Relaxed structures: Na(110) on Ta-ended TaN(10−12) (tungsten carbide structure)

The metal film is strained to fit the substrate, and the learned potential PET-MAD placed it. DFT then relaxed the substrate's upper half and the film's two nearest planes, with the rest of the film rigid.

The strained film alone (32 Na atoms), relaxed in r2SCAN+rVV10:
32
Lattice="2.6294 5.2366 0 -15.6434 7.8549 0 0 0 30.7336" pbc="T T F"
Na 1.233 4.316 16.349
Na -5.949 4.643 16.325
Na -1.998 2.659 16.379
Na -6.528 8.213 16.384
Na -13.763 8.567 16.434
Na -10.474 10.194 16.376
Na -2.673 6.276 16.46
Na -9.832 6.593 16.46
Na -0.062 1.695 19.301
Na -3.972 3.659 19.255
Na -0.68 5.283 19.288
Na -7.844 5.602 19.287
Na -4.611 7.257 19.313
Na -11.792 7.585 19.306
Na -8.504 9.213 19.271
Na -12.435 11.186 19.266
Na -1.994 2.671 22.259
Na 1.276 4.307 22.259
Na -5.905 4.634 22.259
Na -2.635 6.271 22.259
Na -9.816 6.598 22.259
Na -6.546 8.235 22.259
Na -13.727 8.562 22.259
Na -10.457 10.198 22.259
Na -0.039 1.689 25.236
Na -3.95 3.652 25.236
Na -0.68 5.289 25.236
Na -7.861 5.616 25.236
Na -4.59 7.253 25.236
Na -11.771 7.58 25.236
Na -8.501 9.216 25.236
Na -12.412 11.18 25.236

The substrate's slab alone (42 N and 42 Ta atoms), relaxed in r2SCAN+rVV10:
84
Lattice="2.6294 5.2366 0 -15.6434 7.8549 0 0 0 30.7336" pbc="T T F"
N 0.167 1.555 5.5
N -5.048 4.174 5.5
N 1.482 4.174 5.5
N -10.262 6.792 5.5
N -3.733 6.792 5.5
N -8.947 9.41 5.5
Ta -1.351 0.678 6.269
Ta -6.566 3.297 6.269
Ta -0.037 3.297 6.269
Ta -11.78 5.915 6.269
Ta -5.251 5.915 6.269
Ta -10.466 8.533 6.269
N -3.222 1.618 6.782
N -8.437 4.236 6.782
N -1.907 4.236 6.782
N -13.651 6.854 6.782
N -7.122 6.854 6.782
N -12.336 9.473 6.782
Ta -3.826 3.561 7.394
Ta -9.041 6.179 7.394
Ta -2.512 6.179 7.394
Ta -14.255 8.797 7.394
Ta -7.726 8.797 7.394
Ta -12.941 11.415 7.394
N -0.613 1.947 8.01
N -5.828 4.566 8.01
N 0.702 4.566 8.01
N -11.042 7.184 8.01
N -4.513 7.184 8.01
N -9.727 9.802 8.01
Ta -2.552 1.282 8.775
Ta -7.767 3.9 8.775
Ta -1.238 3.9 8.775
Ta -12.981 6.518 8.775
Ta -6.452 6.518 8.775
Ta -11.667 9.137 8.775
N -4.491 2.255 9.154
N -9.705 4.873 9.154
N -3.176 4.873 9.154
N -14.92 7.491 9.154
N -8.39 7.491 9.154
N -13.605 10.11 9.154
Ta 0.096 1.591 9.999
Ta -5.119 4.209 9.999
Ta 1.411 4.209 9.999
Ta -10.333 6.828 9.999
Ta -3.804 6.828 9.999
Ta -9.018 9.446 9.999
N -1.848 2.567 10.457
N -7.063 5.186 10.457
N -0.533 5.186 10.457
N -12.277 7.804 10.457
N -5.748 7.804 10.457
N -10.962 10.422 10.457
Ta -3.796 1.906 11.258
Ta -9.011 4.525 11.258
Ta -2.482 4.525 11.258
Ta -14.225 7.143 11.258
Ta -7.696 7.143 11.258
Ta -12.911 9.761 11.258
N -0.528 0.265 11.677
N -5.743 2.883 11.677
N 0.786 2.883 11.677
N -10.957 5.501 11.677
N -4.428 5.501 11.677
N -9.643 8.12 11.677
Ta -1.173 2.228 12.566
Ta -6.387 4.846 12.566
Ta 0.142 4.846 12.566
Ta -11.602 7.465 12.566
Ta -5.072 7.465 12.566
Ta -10.287 10.083 12.566
N -3.141 3.217 12.856
N -8.355 5.835 12.856
N -1.826 5.835 12.856
N -13.57 8.453 12.856
N -7.041 8.453 12.856
N -12.255 11.072 12.856
Ta -3.792 5.181 13.656
Ta -9.007 7.799 13.656
Ta -2.478 7.799 13.656
Ta -14.222 10.417 13.656
Ta -7.692 10.417 13.656
Ta -12.907 13.036 13.656

The strained film alone (32 Na atoms), relaxed in r2SCAN+rVV10:
32
Lattice="2.6294 5.2366 0 -15.6434 7.8549 0 0 0 30.7336" pbc="T T F"
Na -1.721 2.915 15.794
Na 1.549 4.551 15.794
Na -5.632 4.878 15.794
Na -2.362 6.515 15.794
Na -9.543 6.842 15.794
Na -6.273 8.478 15.794
Na -13.454 8.806 15.794
Na -10.184 10.442 15.794
Na 0.229 1.937 18.666
Na -3.682 3.901 18.666
Na -0.411 5.538 18.666
Na -7.592 5.865 18.666
Na -4.322 7.501 18.666
Na -11.503 7.829 18.666
Na -8.233 9.465 18.666
Na -12.144 11.429 18.666
Na -1.722 2.919 21.625
Na 1.548 4.555 21.625
Na -5.633 4.883 21.625
Na -2.363 6.519 21.625
Na -9.544 6.846 21.625
Na -6.274 8.483 21.625
Na -13.455 8.81 21.625
Na -10.185 10.447 21.625
Na 0.233 1.937 24.601
Na -3.678 3.901 24.601
Na -0.408 5.537 24.601
Na -7.589 5.864 24.601
Na -4.319 7.501 24.601
Na -11.5 7.828 24.601
Na -8.229 9.465 24.601
Na -12.14 11.428 24.601
